Relaxed structures: I23 Bi12SiO20(100) on P3221 SiO2(10-11)

1 cell of Bi12SiO20(100) on 3 of SiO2(10-11), with [010] along [1-10-1]; the film is strained by +2.7% and −3.9% in the plane and +0.8% along its normal. The learned potential PET-MAD placed the film on the substrate, for up to three pairs of terminations. DFT then relaxed up to 6 Å on each side of the interface, with the rest of the substrate held and the rest of the film rigid, and the same atoms of each slab alone.

The interface (48 Bi, 188 O and 58 Si atoms), relaxed in r2SCAN+rVV10:
294
Lattice="-7.311 -6.8404 0 7.311 -6.8404 0 0 0 53.76" pbc="T T F"
O -4.094 -6.699 7.039
O 0.78 -6.699 7.039
O 5.654 -6.699 7.039
O -1.694 -8.196 7.186
O 3.18 -8.196 7.186
O 0.743 -1.355 7.186
Si -2.732 -6.988 7.649
Si 2.142 -6.988 7.649
Si 7.016 -6.988 7.649
O -3.172 -10.365 7.771
O 1.702 -10.365 7.771
O -0.735 -3.524 7.771
Si -1.994 -9.377 8.229
Si 2.88 -9.377 8.229
Si 0.443 -2.537 8.229
O 0.51 -12.634 8.383
O -1.927 -5.794 8.383
O 2.947 -5.794 8.383
Si 0.67 -11.102 8.776
O -0.741 -10.239 8.793
Si -1.767 -4.262 8.776
Si 3.107 -4.262 8.776
O -3.178 -3.399 8.793
O 1.696 -3.399 8.793
O -2.891 -8.199 9.227
O 1.983 -8.199 9.227
O -0.454 -1.358 9.227
O 1.455 -11.072 10.225
O -0.982 -4.232 10.225
O 3.892 -4.232 10.225
Si -3.702 -7.757 10.618
Si 1.172 -7.757 10.618
Si 6.046 -7.757 10.618
O -3.898 -6.143 10.597
O 0.976 -6.143 10.597
O 5.85 -6.143 10.597
O -5.158 -8.42 10.819
O -0.284 -8.42 10.819
O 4.59 -8.42 10.819
Si -4.792 -4.936 11.236
Si 0.082 -4.936 11.236
Si 4.956 -4.936 11.236
O -1.33 -10.636 11.815
O -2.744 -8.309 11.793
O 2.13 -8.309 11.793
O -3.767 -3.795 11.815
O 1.107 -3.795 11.815
O -0.307 -1.468 11.793
Si -1.305 -9.024 11.941
Si 3.569 -9.024 11.941
Si 1.132 -2.183 11.941
O -5.636 -5.576 12.451
O -0.762 -5.576 12.451
O 4.112 -5.576 12.451
O -0.762 -8.64 13.409
O 4.112 -8.64 13.409
O 1.675 -1.8 13.409
Si 1.132 -12.033 13.919
Si -1.305 -5.192 13.919
Si 3.569 -5.192 13.919
O 1.107 -10.421 14.046
O -1.33 -3.581 14.046
O 3.544 -3.581 14.046
O -0.345 -12.648 14.114
O -2.782 -5.807 14.114
O 2.092 -5.807 14.114
Si -4.701 -9.226 14.591
Si 0.173 -9.226 14.591
Si -2.264 -2.385 14.591
O -3.767 -8.031 15.136
O 1.107 -8.031 15.136
O 5.981 -8.031 15.136
O -5.219 -5.804 15.068
O -0.345 -5.804 15.068
O 4.529 -5.804 15.068
Si -3.742 -6.419 15.263
Si 1.132 -6.419 15.263
Si 6.006 -6.419 15.263
O -0.762 -9.812 15.773
O 4.112 -9.812 15.773
O 1.675 -2.971 15.773
O -0.762 -12.876 16.731
O -3.199 -6.035 16.731
O 1.675 -6.035 16.731
Si -1.305 -9.428 17.241
Si 3.569 -9.428 17.241
Si 1.132 -2.588 17.241
O -2.782 -10.043 17.436
O 2.092 -10.043 17.436
O -6.204 -7.816 17.368
O -1.33 -7.816 17.368
O 3.544 -7.816 17.368
O -0.345 -3.202 17.436
Si 0.173 -13.462 17.913
Si -2.264 -6.621 17.913
Si 2.61 -6.621 17.913
O -0.345 -10.04 18.389
O -2.782 -3.2 18.389
O 2.092 -3.2 18.389
O 1.107 -12.267 18.458
O -1.33 -5.426 18.458
O 3.544 -5.426 18.458
Si 1.132 -10.655 18.584
Si -1.305 -3.814 18.584
Si 3.569 -3.814 18.584
O -3.199 -7.207 19.094
O 1.675 -7.207 19.094
O 6.549 -7.207 19.094
O -3.199 -10.271 20.052
O 1.675 -10.271 20.052
O -0.762 -3.431 20.052
Si -3.713 -6.834 20.576
Si 1.161 -6.81 20.572
Si 6.031 -6.836 20.585
O -3.703 -5.216 20.605
O 1.117 -5.198 20.688
O -1.383 -12.071 20.774
O 4.57 -7.481 20.778
O -0.31 -7.425 20.79
O -5.174 -7.447 20.865
Si 2.668 -10.883 21.165
Si -2.284 -10.823 21.253
Si 0.158 -4.028 21.257
O 3.578 -9.695 21.74
O -1.304 -9.648 21.75
O -2.746 -7.42 21.726
O 2.141 -7.418 21.702
O -0.301 -0.586 21.728
O 1.092 -2.837 21.819
Si 3.589 -8.09 21.907
Si -1.275 -8.041 21.926
Si 1.157 -1.23 21.998
O 1.75 -11.543 22.313
O 3.984 -4.392 22.419
O -0.74 -4.663 22.454
O 4.11 -7.772 23.397
O -0.778 -7.697 23.419
O -5.662 -7.76 23.506
Si 1.153 -11.01 23.698
O -0.379 -11.508 23.817
O 1.246 -9.396 23.773
Si -1.268 -4.304 23.947
Si 3.457 -4.202 23.918
O -1.252 -2.684 24.024
O -2.778 -4.856 24.128
O 2.047 -4.928 24.149
O -3.909 -9.507 24.422
Si 0.2 -8.37 24.523
Si 5.193 -8.249 24.5
O 6.261 -7.019 24.65
Si -4.828 -8.215 24.834
Si -1.223 -12.274 24.941
O 1.977 -11.671 24.923
O 4.523 -5.008 24.863
O 1.109 -7.173 25.14
O -0.331 -4.924 25.127
O -3.855 -6.978 25.248
Si -3.823 -5.359 25.266
Si 1.151 -5.562 25.363
O -0.624 -9.279 25.57
O 4.574 -8.507 25.939
O 1.562 -1.749 26.117
O -0.803 -12.055 26.492
O -3.466 -4.638 26.658
O 1.81 -5.223 26.819
Bi 0.028 -0.598 27.205
Bi 0.255 -10.071 27.324
Bi 3.923 -4.725 27.463
Bi 3.252 -8.38 27.57
O 0.344 -7.957 27.677
O -2.823 -7.251 28.249
O 4.29 -6.667 28.204
O -5.647 -6.527 28.204
O -1.088 -5.39 28.518
O -1.442 -9.991 28.595
Bi -3.282 -4.977 28.681
O -2.738 -2.72 28.758
Bi -4.503 -8.216 28.937
Bi 0.445 -4.147 29.076
Bi -0.89 -7.534 29.208
O -0.043 -1.603 29.203
O 3.39 -4.337 29.502
O 1.909 -10.99 30.007
O 1.91 -8.291 29.988
Bi -1.745 -1.741 30.506
Bi -2.079 -10.796 30.639
O 0.916 -5.545 30.638
O -4.592 -7.035 30.73
O -0.939 -3.65 30.846
Si 1.892 -9.633 30.921
O -2.675 -8.863 30.94
Bi -6.423 -6.026 30.948
Bi 2.812 -6.397 30.963
O 0.519 -9.683 31.827
O 3.243 -9.585 31.868
O 0.071 -1.041 32.138
O 3.543 -4.527 32.179
Bi -4.047 -8.592 32.632
Bi -0.36 -7.375 32.584
Bi -3.292 -5.061 32.581
Bi 0.399 -3.842 32.639
O 1.82 -6.959 32.824
O -5.47 -5.474 32.824
O -0.961 -12.026 33.312
O 4.626 -7.252 33.311
O -2.911 -7.03 33.407
O -0.736 -5.407 33.413
O -2.584 -9.617 33.918
O -1.063 -2.813 33.918
Bi 0.636 -10.894 34.03
Bi 3.026 -8.383 34.028
Bi 4.274 -4.897 34.114
Bi -0.615 -0.692 34.121
O -0.085 -8.086 34.533
O -3.563 -4.35 34.532
O -5.517 -8.311 34.941
O 1.873 -4.121 34.933
Bi -1.842 -8.582 35.739
Bi -1.806 -3.856 35.737
O 0.958 -12.262 35.771
O 2.705 -7.012 35.767
Si 1.832 -2.799 35.905
Bi -4.489 -6.308 36.022
Bi 0.837 -6.135 36.026
O -1.031 -10.473 36.063
O 4.692 -8.803 36.055
O -4.144 -9.592 36.863
O 0.496 -2.844 36.863
O -3.732 -4.56 37.244
O 0.084 -7.872 37.252
Bi 0.399 -10.683 37.715
Bi 3.264 -8.592 37.708
Bi 4.019 -5.061 37.656
Bi -0.36 -0.535 37.659
O -5.491 -6.959 37.899
O 1.841 -5.474 37.899
O -2.685 -7.252 38.387
O -0.961 -5.186 38.387
O -0.736 -12.247 38.488
O 4.4 -7.03 38.483
O -1.063 -9.654 38.993
O -2.585 -2.776 38.994
Bi -4.285 -8.383 39.103
Bi 0.636 -4.053 39.106
Bi -0.615 -7.533 39.197
Bi -3.037 -4.897 39.19
O 3.748 -4.35 39.608
O -0.085 -1.246 39.609
O 1.873 -10.961 40.008
O 1.794 -8.311 40.017
Bi -1.806 -10.696 40.812
O -4.606 -7.012 40.843
O 0.958 -5.422 40.847
Bi -1.842 -1.741 40.814
Si 1.832 -9.639 40.981
O -2.619 -8.803 41.13
Bi 2.822 -6.308 41.097
Bi -6.474 -6.135 41.101
O -1.031 -3.633 41.138
O 0.46 -9.633 41.902
O 3.204 -9.644 41.901
O 3.561 -4.555 42.328
O 0.11 -1.044 42.337
Bi -4.1 -8.655 42.741
Bi -0.248 -7.522 42.744
Bi -3.396 -4.918 42.738
Bi 0.459 -3.782 42.742
O 1.833 -7.146 42.832
O -5.474 -5.293 42.828
O -0.934 -12.077 43.413
O 4.612 -7.213 43.414
O -3.323 -6.932 43.746
O -0.314 -5.508 43.753
O -2.57 -9.537 44.029
O -1.065 -2.897 44.032
Bi 4.286 -4.991 44.298
Bi -0.62 -0.607 44.306
Bi 0.515 -10.884 44.377
Bi 3.16 -8.402 44.377
O -0.063 -7.983 44.811
O -3.569 -4.448 44.802
O -5.426 -8.309 44.897
O 1.799 -4.127 44.883
O 1.062 -12.577 45.514
O 2.624 -6.704 45.511
Bi -4.333 -6.417 45.654
Bi 0.712 -6.014 45.653
Si 1.84 -2.802 45.884
O -1.117 -10.789 45.963
Bi -2.051 -8.994 46.026
O 4.788 -8.495 45.956
Bi -1.587 -3.451 46.023
O -4.07 -9.641 46.699
O 0.431 -2.805 46.688

The strained slab of I23 Bi12SiO20(100) alone (48 Bi, 80 O and 4 Si atoms), relaxed in r2SCAN+rVV10:
132
Lattice="-7.311 -6.8404 0 7.311 -6.8404 0 0 0 33.6" pbc="T T F"
O -0.965 -12.281 6.988
O 3.04 -10.595 7.021
O 0.497 -8.684 7.122
Bi -0.527 -0.612 7.373
Bi 4.034 -5.02 7.529
Bi 0.645 -10.872 7.593
Bi 2.895 -8.385 7.649
O -5.757 -6.753 7.72
O -2.773 -7.501 7.912
O 2.004 -5.847 7.917
O -1.024 -5.38 8.07
O 4.614 -6.924 8.19
Bi -3.196 -4.75 8.523
Bi -0.767 -7.81 8.631
Bi -4.55 -8.19 8.708
O -1.061 -10.036 8.789
Bi 0.645 -4.422 8.776
O -2.687 -2.681 8.798
O -0.205 -1.053 9.408
O 3.767 -4.394 9.499
O 1.952 -8.403 9.645
O 1.89 -11.023 9.726
O -4.649 -7.059 10.518
O 0.934 -5.471 10.608
Bi -1.881 -1.802 10.602
Bi -1.801 -10.675 10.711
Si 1.878 -9.689 10.69
O -2.556 -8.778 10.927
Bi -6.528 -6.194 10.906
Bi 2.868 -6.245 10.885
O -0.989 -3.648 10.869
O 0.507 -9.671 11.571
O 3.179 -9.635 11.67
O 3.499 -4.546 12.119
O 0.157 -1.056 12.106
Bi -4.035 -8.603 12.536
Bi -0.348 -7.385 12.488
Bi -3.28 -5.071 12.485
Bi 0.411 -3.853 12.543
O 1.832 -6.969 12.727
O -5.459 -5.485 12.728
O -0.949 -12.036 13.216
O 4.638 -7.262 13.215
O -2.899 -7.04 13.311
O -0.724 -5.417 13.317
O -2.573 -9.627 13.822
O -1.051 -2.823 13.822
Bi 0.648 -10.904 13.934
Bi 3.038 -8.393 13.932
Bi 4.286 -4.907 14.018
Bi -0.604 -0.702 14.025
O -0.073 -8.097 14.438
O -3.551 -4.36 14.436
O -5.505 -8.321 14.845
O 1.885 -4.131 14.837
Bi -1.83 -8.592 15.643
Bi -1.794 -3.866 15.641
O 0.97 -12.272 15.675
O 2.717 -7.022 15.671
Si 1.843 -2.809 15.809
Bi -4.477 -6.318 15.926
Bi 0.849 -6.145 15.93
O -1.019 -10.483 15.967
O 4.704 -8.813 15.959
O -4.132 -9.602 16.767
O 0.508 -2.854 16.767
O -3.721 -4.57 17.148
O 0.096 -7.883 17.155
Bi 0.411 -10.693 17.619
Bi 3.276 -8.603 17.612
Bi 4.031 -5.071 17.56
Bi -0.348 -0.545 17.563
O -5.479 -6.969 17.803
O 1.853 -5.485 17.803
O -2.673 -7.262 18.291
O -0.949 -5.196 18.291
O -0.724 -12.257 18.392
O 4.412 -7.04 18.387
O -1.051 -9.664 18.897
O -2.573 -2.787 18.898
Bi -4.274 -8.393 19.007
Bi 0.648 -4.064 19.01
Bi -0.604 -7.543 19.101
Bi -3.025 -4.907 19.094
O 3.76 -4.36 19.512
O -0.073 -1.256 19.513
O 1.885 -10.972 19.912
O 1.806 -8.321 19.92
Bi -1.794 -10.706 20.716
O -4.594 -7.022 20.747
Bi -1.83 -1.751 20.718
O 0.969 -5.432 20.751
Si 1.843 -9.649 20.884
O -2.607 -8.813 21.034
Bi 2.834 -6.318 21.001
Bi -6.462 -6.145 21.005
O -1.019 -3.643 21.042
O 3.216 -9.654 21.805
O 0.472 -9.643 21.806
O 3.573 -4.565 22.232
O 0.122 -1.054 22.241
Bi -4.088 -8.665 22.645
Bi -0.236 -7.533 22.648
Bi -3.384 -4.928 22.642
Bi 0.471 -3.792 22.646
O 1.845 -7.157 22.736
O -5.462 -5.303 22.732
O -0.922 -12.087 23.317
O 4.624 -7.224 23.318
O -3.311 -6.942 23.65
O -0.302 -5.518 23.657
O -2.558 -9.547 23.933
O -1.053 -2.908 23.936
Bi 4.298 -5.002 24.202
Bi -0.608 -0.617 24.21
Bi 0.527 -10.894 24.281
Bi 3.172 -8.413 24.281
O -0.051 -7.993 24.715
O -3.557 -4.458 24.706
O -5.414 -8.319 24.801
O 1.81 -4.137 24.787
O 1.074 -12.587 25.418
O 2.635 -6.714 25.415
Bi -4.321 -6.428 25.558
Bi 0.724 -6.024 25.557
Si 1.852 -2.812 25.788
O -1.105 -10.799 25.867
Bi -2.039 -9.004 25.93
O 4.8 -8.505 25.86
Bi -1.576 -3.462 25.927
O -4.058 -9.651 26.603
O 0.443 -2.815 26.592

The interface (48 Bi, 188 O and 58 Si atoms), relaxed in r2SCAN+rVV10:
294
Lattice="-7.311 -6.8404 0 7.311 -6.8404 0 0 0 53.76" pbc="T T F"
O -4.094 -6.699 7.203
O 0.78 -6.699 7.203
O 5.654 -6.699 7.203
O -1.694 -8.196 7.35
O 3.18 -8.196 7.35
O 0.743 -1.355 7.35
Si -2.732 -6.988 7.814
Si 2.142 -6.988 7.814
Si 7.016 -6.988 7.814
O -3.172 -10.365 7.935
O 1.702 -10.365 7.935
O -0.735 -3.524 7.935
Si -1.994 -9.377 8.393
Si 2.88 -9.377 8.393
Si 0.443 -2.537 8.393
O 0.51 -12.634 8.548
O -1.927 -5.794 8.548
O 2.947 -5.794 8.548
Si 0.67 -11.102 8.941
Si -1.767 -4.262 8.941
Si 3.107 -4.262 8.941
O -0.741 -10.239 8.958
O -3.178 -3.399 8.958
O 1.696 -3.399 8.958
O -2.891 -8.199 9.392
O 1.983 -8.199 9.392
O -0.454 -1.358 9.392
O 1.455 -11.072 10.39
O -0.982 -4.232 10.39
O 3.892 -4.232 10.39
Si -3.702 -7.757 10.782
Si 1.172 -7.757 10.782
Si 6.046 -7.757 10.782
O -3.898 -6.143 10.761
O 0.976 -6.143 10.761
O 5.85 -6.143 10.761
O -5.158 -8.42 10.983
O -0.284 -8.42 10.983
O 4.59 -8.42 10.983
Si -4.792 -4.936 11.4
Si 0.082 -4.936 11.4
Si 4.956 -4.936 11.4
O -1.33 -10.636 11.979
O -2.744 -8.309 11.958
O 2.13 -8.309 11.958
O -3.767 -3.795 11.979
O 1.107 -3.795 11.979
O -0.307 -1.468 11.958
Si -1.305 -9.024 12.106
Si 3.569 -9.024 12.106
Si 1.132 -2.183 12.106
O -5.636 -5.576 12.616
O -0.762 -5.576 12.616
O 4.112 -5.576 12.616
O -0.762 -8.64 13.574
O 4.112 -8.64 13.574
O 1.675 -1.8 13.574
Si 1.132 -12.033 14.084
Si -1.305 -5.192 14.084
Si 3.569 -5.192 14.084
O 1.107 -10.421 14.211
O -1.33 -3.581 14.211
O 3.544 -3.581 14.211
O -0.345 -12.648 14.279
O -2.782 -5.807 14.279
O 2.092 -5.807 14.279
Si -4.701 -9.226 14.756
Si 0.173 -9.226 14.756
Si -2.264 -2.385 14.756
O -5.219 -5.804 15.232
O -0.345 -5.804 15.232
O 4.529 -5.804 15.232
O -3.767 -8.031 15.301
O 1.107 -8.031 15.301
O 5.981 -8.031 15.301
Si -3.742 -6.419 15.427
Si 1.132 -6.419 15.427
Si 6.006 -6.419 15.427
O -0.762 -9.812 15.937
O 4.112 -9.812 15.937
O 1.675 -2.971 15.937
O -0.762 -12.876 16.896
O -3.199 -6.035 16.896
O 1.675 -6.035 16.896
Si -1.305 -9.428 17.406
Si 3.569 -9.428 17.406
Si 1.132 -2.588 17.406
O -6.204 -7.816 17.532
O -1.33 -7.816 17.532
O 3.544 -7.816 17.532
O -2.782 -10.043 17.601
O 2.092 -10.043 17.601
O -0.345 -3.202 17.601
Si 0.173 -13.462 18.077
Si -2.264 -6.621 18.077
Si 2.61 -6.621 18.077
O 1.107 -12.267 18.622
O -0.345 -10.04 18.554
O -1.33 -5.426 18.622
O 3.544 -5.426 18.622
O -2.782 -3.2 18.554
O 2.092 -3.2 18.554
Si 1.132 -10.655 18.749
Si -1.305 -3.814 18.749
Si 3.569 -3.814 18.749
O -3.199 -7.207 19.259
O 1.675 -7.207 19.259
O 6.549 -7.207 19.259
O -3.199 -10.271 20.217
O 1.675 -10.271 20.217
O -0.762 -3.431 20.217
O -1.138 -11.923 20.615
Si -3.713 -6.716 20.698
Si 1.164 -6.691 20.724
Si 6.081 -6.696 20.703
O -3.644 -5.105 20.686
O -0.347 -7.184 20.914
O -5.192 -7.264 21.01
O 4.573 -7.155 20.994
O 1.123 -5.085 20.994
Si -2.069 -10.777 21.263
Si 2.784 -10.742 21.275
Si 0.143 -3.881 21.495
O -1.187 -9.491 21.566
O 3.736 -9.519 21.676
O 2.131 -7.387 21.802
O -2.748 -7.264 21.852
O -0.298 -0.415 21.899
Si -1.294 -7.942 21.97
Si 3.617 -7.947 22.03
O 1.09 -2.651 21.964
Si -6.149 -7.892 22.153
O 2.012 -11.301 22.576
O 4.755 -4.613 22.687
O -0.787 -4.256 22.796
O -0.881 -7.816 23.497
O -3.542 -9.019 23.639
O 4.053 -7.755 23.556
O -5.631 -7.49 23.657
O -0.249 -10.937 23.883
Si 1.321 -10.67 23.878
Si -1.634 -11.688 24.018
O 1.445 -9.079 23.975
O 1.176 -6.582 24.312
Si -1.156 -3.793 24.33
O 6.06 -6.354 24.377
O -1.084 -2.173 24.422
Si 0.37 -7.967 24.503
Si -4.319 -7.851 24.54
O 2.338 -4.367 24.596
Si 5.23 -7.74 24.66
O -2.659 -4.205 24.797
Si 3.495 -3.302 24.803
O 2.015 -11.385 25.146
O -2.475 -10.953 25.233
O -3.628 -6.555 25.163
Si 1.259 -5.344 25.298
O -0.135 -4.519 25.371
Si -3.797 -4.999 25.624
O -4.393 -8.95 25.817
O -0.21 -8.197 25.959
O 4.677 -7.576 26.135
O 1.79 -5.894 26.743
O 2.402 -8.686 26.995
O -3.929 -4.734 27.227
Si 2.13 -7.267 27.661
Bi 5.412 -6.288 27.654
Bi 1.493 -10.546 27.757
Bi -1.103 -8.356 27.931
O 1.08 -3.049 28.026
O -1.91 -6.508 28.135
Bi 2.987 -3.733 28.165
O -1.057 -1.147 28.338
O 3.44 -6.78 28.55
O 0.815 -7.403 28.653
O 0.493 -12.332 28.935
O -3.453 -8.894 29.179
Bi -3.567 -6.248 29.462
Bi -0.041 -4.832 29.467
Bi -2.774 -2.645 29.467
Bi 0.708 -1.35 29.486
O 2.217 -9.997 29.678
O 2.224 -4.482 29.979
O 5.038 -4.857 30.123
O -0.632 -9.36 30.164
O -2.434 -4.641 30.209
O -0.487 -2.902 30.386
Bi -0.1 -11.919 30.887
Bi 1.049 -8.448 31.004
O -2.37 -7.205 30.962
O 6.71 -7.139 30.981
Bi 3.508 -5.951 31.048
Bi -2.729 -9.304 31.137
O 4.157 -8.75 31.394
O 0.265 -5.73 31.395
O -5.152 -5.88 31.839
O -4.96 -8.564 31.896
O 1.365 -9.822 32.691
Bi -1.434 -6.141 32.659
O 3.112 -4.571 32.688
Bi -1.399 -1.415 32.657
Si -5.072 -7.199 32.825
Bi -4.081 -3.867 32.942
Bi 1.244 -3.694 32.946
O -0.624 -8.032 32.983
O 5.1 -6.362 32.975
O -6.407 -7.244 33.783
O -3.736 -7.152 33.783
O 3.986 -8.96 34.164
O 0.492 -5.432 34.172
Bi 0.048 -11.775 34.579
Bi -2.884 -9.46 34.576
Bi 0.807 -8.242 34.635
Bi 3.672 -6.152 34.628
O 2.227 -11.359 34.819
O 2.248 -3.034 34.819
O -2.278 -4.811 35.307
O -0.554 -2.745 35.307
O -0.329 -9.806 35.408
O 4.807 -4.589 35.403
O -0.655 -7.213 35.913
O 5.134 -7.176 35.914
Bi -3.878 -5.942 36.023
Bi 1.044 -1.613 36.026
Bi 4.682 -9.297 36.11
Bi -0.208 -5.092 36.117
O 0.322 -12.486 36.529
O -3.155 -8.749 36.528
O 2.281 -8.521 36.928
O 2.201 -5.871 36.937
Bi -1.399 -8.255 37.732
Bi 5.877 -6.141 37.734
O -4.199 -4.571 37.763
O 1.365 -2.981 37.767
Si 2.239 -7.199 37.901
Bi 1.244 -10.534 38.021
Bi 3.23 -3.867 38.017
O -2.212 -6.362 38.05
O -0.624 -1.192 38.058
O 0.904 -7.244 38.859
O 3.575 -7.152 38.858
O 0.492 -12.272 39.247
O -3.325 -8.96 39.239
Bi 4.427 -9.46 39.652
Bi -3.64 -6.152 39.703
Bi 0.048 -4.934 39.654
Bi 0.807 -1.402 39.71
O 2.248 -9.874 39.895
O 2.227 -4.518 39.894
O -0.554 -9.585 40.382
O 5.033 -4.811 40.382
O -2.504 -4.589 40.478
O -0.329 -2.966 40.484
O -2.177 -7.176 40.989
O 6.656 -7.213 40.989
Bi 1.044 -8.453 41.101
Bi 3.433 -5.942 41.099
Bi -0.208 -11.932 41.192
Bi -2.629 -9.297 41.185
O 4.15 -8.718 41.565
O 0.331 -5.679 41.565
O -4.807 -8.489 42.205
O -5.334 -5.903 42.21
O 1.34 -9.801 42.827
Bi -1.366 -6.125 42.801
O 3.14 -4.593 42.823
Bi -1.467 -1.428 42.804
O -0.596 -8.073 43.037
O 5.069 -6.322 43.03
Si -5.07 -7.198 43.164
Bi -4.17 -3.934 43.154
Bi 1.339 -3.623 43.154
O 3.959 -8.958 44.241
O -6.335 -7.538 44.173
O -3.799 -6.857 44.168
O 0.525 -5.439 44.242
Bi 0.657 -8.332 44.763
Bi 3.828 -6.06 44.763
O 2.179 -11.298 44.985
O 2.307 -3.094 44.98
Bi -0.03 -11.996 45.094
Bi -2.792 -9.237 45.092
O -2.302 -4.681 45.438
O -0.519 -2.873 45.434
O -2.469 -11.333 45.612
O -0.355 -9.902 45.615
O -0.969 -7.229 45.694
O 5.457 -7.169 45.68
Bi -0.384 -5.215 46.098
Bi -2.438 -2.34 46.094
Bi -4.015 -5.917 46.225
Bi 1.189 -1.642 46.228
O -3.864 -8.21 46.625
O -6.272 -6.188 46.625

The strained slab of I23 Bi12SiO20(100) alone (48 Bi, 80 O and 4 Si atoms), relaxed in r2SCAN+rVV10:
132
Lattice="-7.311 -6.8404 0 7.311 -6.8404 0 0 0 33.6" pbc="T T F"
O 2.411 -8.511 6.993
O 2.019 -5.763 6.992
Bi 1.673 -10.411 7.737
Bi 2.757 -3.864 7.735
Si 2.215 -7.137 7.819
O -3.829 -4.468 7.814
O 0.946 -2.969 7.815
Bi -1.19 -8.379 8.157
Bi 5.623 -5.895 8.156
O 6.264 -7.81 8.318
O -1.832 -6.464 8.317
O 0.868 -7.335 8.78
O 3.564 -6.938 8.778
O 0.318 -12.19 8.986
O -3.197 -8.924 8.985
Bi 4.53 -9.421 9.434
Bi -3.614 -6.046 9.403
Bi -0.099 -4.852 9.436
Bi 0.736 -1.388 9.403
O 2.132 -9.861 9.753
O 2.301 -4.413 9.752
O -0.685 -9.21 10.104
O 5.118 -5.065 10.103
O -2.421 -4.577 10.32
O -0.459 -2.856 10.321
Bi 1.057 -8.356 10.995
O -2.442 -7.152 11.033
O 6.878 -7.122 11.033
Bi 3.375 -5.919 10.992
Bi -0.028 -11.917 11.063
Bi -2.854 -9.197 11.062
O 4.155 -8.646 11.384
O 0.279 -5.626 11.389
O -4.97 -8.478 11.851
O -5.219 -5.794 11.854
O 1.342 -9.761 12.687
Bi -1.457 -6.08 12.654
O 3.09 -4.51 12.683
Bi -1.422 -1.354 12.652
Si -5.095 -7.138 12.82
Bi 3.207 -10.647 12.937
Bi 1.221 -3.633 12.941
O -0.647 -7.972 12.978
O 5.077 -6.302 12.97
O -6.43 -7.183 13.779
O -3.759 -7.091 13.778
O 3.963 -8.899 14.159
O 0.469 -5.371 14.167
Bi 0.025 -11.714 14.574
Bi -2.907 -9.4 14.572
Bi 0.784 -8.181 14.63
Bi 3.649 -6.091 14.623
O 2.205 -11.298 14.814
O 2.225 -2.973 14.815
O -2.301 -4.75 15.302
O -0.577 -2.684 15.302
O -0.352 -9.745 15.404
O 4.784 -4.529 15.398
O -0.678 -7.152 15.909
O 5.111 -7.115 15.909
Bi -3.901 -5.881 16.018
Bi 1.021 -1.552 16.021
Bi 4.659 -9.236 16.105
Bi -0.231 -5.031 16.112
O 0.299 -12.425 16.524
O -3.178 -8.689 16.523
O 2.258 -8.46 16.923
O 2.178 -5.81 16.932
Bi -1.422 -8.195 17.727
Bi 5.854 -6.08 17.729
O -4.221 -4.51 17.758
O 1.342 -2.92 17.762
Si 2.216 -7.138 17.896
Bi 1.221 -10.474 18.016
O -2.234 -6.302 18.046
Bi 3.207 -3.806 18.013
O -0.647 -1.131 18.053
O 0.881 -7.183 18.854
O 3.552 -7.091 18.854
O 0.469 -12.211 19.242
O -3.348 -8.899 19.235
Bi 4.404 -9.4 19.647
Bi 0.025 -4.873 19.65
Bi -3.662 -6.091 19.698
Bi 0.784 -1.341 19.706
O 2.225 -9.813 19.89
O 2.204 -4.457 19.89
O -0.577 -9.524 20.378
O 5.01 -4.75 20.378
O -2.527 -4.529 20.474
O -0.352 -2.905 20.479
O 6.633 -7.152 20.984
O -2.2 -7.115 20.985
Bi 1.021 -8.393 21.097
Bi 3.41 -5.881 21.094
Bi -0.231 -11.872 21.187
Bi -2.652 -9.236 21.181
O 4.127 -8.657 21.56
O 0.308 -5.618 21.561
O -4.83 -8.428 22.2
O -5.357 -5.842 22.206
O 1.317 -9.74 22.823
Bi 5.821 -8.207 22.799
Bi -1.389 -6.064 22.796
O 3.117 -4.532 22.818
O -0.619 -8.012 23.032
O 5.046 -6.261 23.025
Bi 3.119 -10.713 23.149
Bi 1.316 -3.562 23.15
Si -5.092 -7.137 23.16
O 3.936 -8.897 24.236
O -6.358 -7.477 24.168
O -3.822 -6.796 24.164
O 0.502 -5.378 24.238
Bi 0.634 -8.272 24.758
Bi 3.805 -5.999 24.758
O 2.156 -11.237 24.98
O 2.284 -3.034 24.976
Bi -0.053 -11.935 25.09
Bi -2.815 -9.177 25.087
O -2.325 -4.62 25.434
O -0.541 -2.812 25.429
O -2.492 -11.272 25.607
O -0.378 -9.841 25.611
O -0.991 -7.168 25.689
O 5.434 -7.108 25.676
Bi 4.85 -9.12 26.089
Bi -0.406 -5.154 26.093
Bi -4.038 -5.856 26.221
Bi 1.167 -1.581 26.223
O -3.886 -8.149 26.62
O -6.295 -6.127 26.62
